Relaxed structures: R-3m PtCoO2(0001) on P63/mmc BN(0001)

7 cells of PtCoO2(0001) on 9 of BN(0001), with [5-4-10] along [11-20]; the film is strained by +0.8% and +0.8% in the plane and −0.1% along its normal. The learned potential PET-MAD placed the film on the substrate, for up to three pairs of terminations. DFT then relaxed up to 6 Å on each side of the interface, with the rest of the substrate held and the rest of the film rigid, and the same atoms of each slab alone.

The strained slab of R-3m PtCoO2(0001) alone (14 Co, 28 O and 14 Pt atoms), relaxed in r2SCAN+rVV10:
56
Lattice="7.5069 0 0 -3.7534 6.5011 0 0 0 23.04" pbc="T T F"
Pt -0.055 0.262 6.642
Pt 2.626 1.191 6.642
Pt 5.307 2.12 6.642
Pt 0.481 3.048 6.642
Pt 3.162 3.977 6.642
Pt -1.664 4.906 6.642
Pt 1.017 5.835 6.641
O -0.056 0.257 8.681
O 2.625 1.185 8.681
O 5.306 2.114 8.681
O 0.48 3.043 8.681
O 3.161 3.971 8.681
O -1.665 4.9 8.681
O 1.016 5.829 8.681
Co 4.233 0.876 9.635
Co -0.593 1.804 9.635
Co 2.088 2.733 9.635
Co 4.77 3.662 9.635
Co -0.056 4.591 9.635
Co 2.625 5.519 9.635
Co -2.201 6.448 9.635
O 5.842 0.566 10.599
O 1.016 1.495 10.599
O 3.697 2.423 10.599
O -1.129 3.352 10.599
O 1.552 4.281 10.599
O 4.233 5.21 10.599
O -0.592 6.138 10.599
Pt 5.845 0.567 12.601
Pt 1.019 1.496 12.601
Pt 3.7 2.425 12.601
Pt -1.126 3.353 12.601
Pt 1.555 4.282 12.601
Pt 4.236 5.211 12.601
Pt -0.59 6.14 12.601
O 5.851 0.567 14.572
O 1.025 1.496 14.572
O 3.706 2.425 14.572
O -1.12 3.354 14.572
O 1.561 4.282 14.572
O 4.242 5.211 14.572
O -0.584 6.14 14.572
Co -0.048 0.258 15.56
Co 2.633 1.186 15.56
Co 5.314 2.115 15.56
Co 0.488 3.044 15.56
Co 3.169 3.973 15.56
Co -1.657 4.901 15.56
Co 1.024 5.83 15.56
O 4.241 0.877 16.423
O -0.584 1.805 16.423
O 2.097 2.734 16.423
O 4.778 3.663 16.423
O -0.048 4.592 16.423
O 2.633 5.52 16.423
O -2.193 6.449 16.423

The interface (54 B, 14 Co, 54 N, 28 O and 14 Pt atoms), relaxed in r2SCAN+rVV10:
164
Lattice="7.5069 0 0 -3.7534 6.5011 0 0 0 43.2" pbc="T T F"
N 1.268 0.723 7.036
N 3.77 0.723 7.036
N 6.272 0.723 7.036
B 0.017 1.445 7.037
B 2.519 1.445 7.037
B 5.021 1.445 7.037
N 0.016 2.89 7.036
N 2.519 2.89 7.036
N 5.021 2.89 7.036
B -1.234 3.612 7.037
B 1.268 3.612 7.037
B 3.77 3.612 7.037
N -1.235 5.057 7.036
N 1.268 5.057 7.036
N 3.77 5.057 7.036
B -2.486 5.779 7.037
B 0.017 5.779 7.037
B 2.519 5.779 7.037
B 1.242 0.713 10.36
B 3.744 0.713 10.36
B 6.246 0.713 10.36
N -0.01 1.436 10.359
N 2.493 1.436 10.359
N 4.995 1.436 10.359
B -0.01 2.88 10.36
B 2.493 2.88 10.36
B 4.995 2.88 10.36
N -1.261 3.603 10.359
N 1.241 3.603 10.359
N 3.744 3.603 10.359
B -1.261 5.047 10.36
B 1.242 5.047 10.36
B 3.744 5.047 10.36
N -2.512 5.77 10.359
N -0.01 5.77 10.359
N 2.492 5.77 10.359
N 1.251 0.722 13.728
N 3.753 0.722 13.728
N 6.256 0.722 13.728
B 0 1.445 13.728
B 2.502 1.445 13.728
B 5.005 1.445 13.728
N 0 2.889 13.728
N 2.502 2.889 13.728
N 5.005 2.889 13.728
B -1.251 3.612 13.728
B 1.251 3.612 13.728
B 3.753 3.612 13.728
N -1.251 5.056 13.728
N 1.251 5.056 13.728
N 3.753 5.056 13.728
B -2.502 5.779 13.728
B 0 5.779 13.728
B 2.502 5.779 13.728
B 1.251 0.722 16.964
B 3.753 0.722 16.964
B 6.256 0.722 16.964
N 0 1.445 16.964
N 2.502 1.445 16.964
N 5.005 1.445 16.964
B 0 2.889 16.964
B 2.502 2.889 16.964
B 5.005 2.889 16.964
N -1.251 3.612 16.964
N 1.251 3.612 16.964
N 3.753 3.612 16.964
B -1.251 5.056 16.964
B 1.251 5.056 16.964
B 3.753 5.056 16.964
N -2.502 5.779 16.964
N 0 5.779 16.964
N 2.502 5.779 16.964
N 1.244 0.712 20.255
N 3.746 0.712 20.255
N 6.248 0.713 20.255
B -0.007 1.435 20.257
B 2.495 1.435 20.257
B 4.997 1.435 20.257
N -0.007 2.879 20.255
N 2.495 2.88 20.256
N 4.997 2.88 20.254
B -1.258 3.602 20.257
B 1.244 3.602 20.258
B 3.746 3.602 20.257
N -1.258 5.046 20.255
N 1.244 5.046 20.256
N 3.746 5.047 20.255
B -2.51 5.769 20.257
B -0.007 5.769 20.258
B 2.495 5.769 20.258
B 1.212 0.708 23.54
B 3.712 0.709 23.532
B 6.214 0.708 23.53
N -0.041 1.428 23.518
N 2.462 1.433 23.524
N 4.962 1.432 23.496
B -0.038 2.874 23.533
B 2.463 2.877 23.538
B 4.965 2.876 23.509
N -1.288 3.596 23.5
N 1.212 3.597 23.536
N 3.716 3.601 23.507
B -1.289 5.042 23.535
B 3.715 5.045 23.539
N -2.539 5.765 23.527
N -0.04 5.765 23.533
N 2.462 5.765 23.535
B 1.211 5.043 23.556
O 2.708 0.327 26.381
O 5.392 1.256 26.387
O 0.564 2.189 26.383
O 3.24 3.113 26.385
O -1.584 4.047 26.387
O 1.099 4.973 26.379
O 3.778 5.902 26.381
Co 1.099 0.638 27.267
Co 3.779 1.566 27.269
Co -1.045 2.496 27.27
Co 1.634 3.425 27.269
Co 4.315 4.354 27.269
Co -0.51 5.283 27.269
Co 2.172 6.21 27.269
O 4.316 0.018 28.256
O -0.509 0.949 28.256
O 2.171 1.876 28.255
O 4.851 2.806 28.256
O 0.026 3.736 28.256
O 2.706 4.663 28.256
O -2.12 5.593 28.255
Pt 4.316 0.02 30.236
Pt -0.51 0.949 30.235
Pt 2.171 1.877 30.235
Pt 4.852 2.806 30.235
Pt 0.026 3.735 30.236
Pt 2.707 4.664 30.236
Pt -2.119 5.592 30.235
O 4.316 0.02 32.24
O -0.51 0.949 32.24
O 2.171 1.878 32.24
O 4.852 2.807 32.24
O 0.026 3.735 32.24
O 2.707 4.664 32.24
O -2.119 5.593 32.24
Co 2.707 0.33 33.192
Co 5.388 1.259 33.192
Co 0.563 2.188 33.192
Co 3.244 3.116 33.192
Co -1.582 4.045 33.192
Co 1.099 4.974 33.192
Co 3.78 5.902 33.192
O 1.098 0.64 34.12
O 3.779 1.569 34.12
O -1.047 2.497 34.12
O 1.634 3.426 34.12
O 4.315 4.355 34.12
O -0.511 5.284 34.12
O 2.171 6.212 34.12
Pt 1.083 0.651 36.214
Pt 3.764 1.579 36.214
Pt -1.062 2.508 36.214
Pt 1.619 3.437 36.214
Pt 4.3 4.366 36.214
Pt -0.526 5.294 36.214
Pt 2.155 6.223 36.214

The strained slab of R-3m PtCoO2(0001) alone (14 Co, 28 O and 14 Pt atoms), relaxed in r2SCAN+rVV10:
56
Lattice="7.5069 0 0 -3.7534 6.5011 0 0 0 23.04" pbc="T T F"
O 2.705 0.329 6.598
O 5.386 1.258 6.598
O 0.56 2.187 6.599
O 3.241 3.115 6.598
O -1.585 4.044 6.598
O 1.097 4.973 6.598
O 3.777 5.901 6.598
Co 1.097 0.638 7.473
Co 3.777 1.567 7.473
Co -1.048 2.496 7.472
Co 1.633 3.425 7.472
Co 4.314 4.354 7.473
Co -0.512 5.282 7.472
Co 2.169 6.211 7.472
O 4.314 0.019 8.465
O -0.512 0.949 8.465
O 2.169 1.877 8.465
O 4.85 2.806 8.465
O 0.024 3.735 8.465
O 2.705 4.664 8.465
O -2.121 5.592 8.465
Pt 4.313 0.02 10.444
Pt -0.512 0.949 10.444
Pt 2.169 1.877 10.444
Pt 4.849 2.806 10.444
Pt 0.024 3.735 10.444
Pt 2.705 4.664 10.444
Pt -2.121 5.592 10.444
O 4.313 0.02 12.448
O -0.513 0.949 12.448
O 2.168 1.878 12.448
O 4.849 2.806 12.448
O 0.023 3.735 12.448
O 2.704 4.664 12.448
O -2.122 5.593 12.448
Co 2.704 0.33 13.4
Co 5.385 1.259 13.4
Co 0.56 2.187 13.4
Co 3.241 3.116 13.4
Co -1.585 4.045 13.4
Co 1.096 4.974 13.4
Co 3.777 5.902 13.4
O 1.095 0.64 14.328
O 3.776 1.569 14.328
O -1.05 2.497 14.328
O 1.631 3.426 14.328
O 4.312 4.355 14.328
O -0.514 5.284 14.328
O 2.167 6.212 14.328
Pt 1.08 0.65 16.422
Pt 3.761 1.579 16.422
Pt -1.065 2.508 16.422
Pt 1.616 3.437 16.422
Pt 4.297 4.365 16.422
Pt -0.529 5.294 16.422
Pt 2.152 6.223 16.422
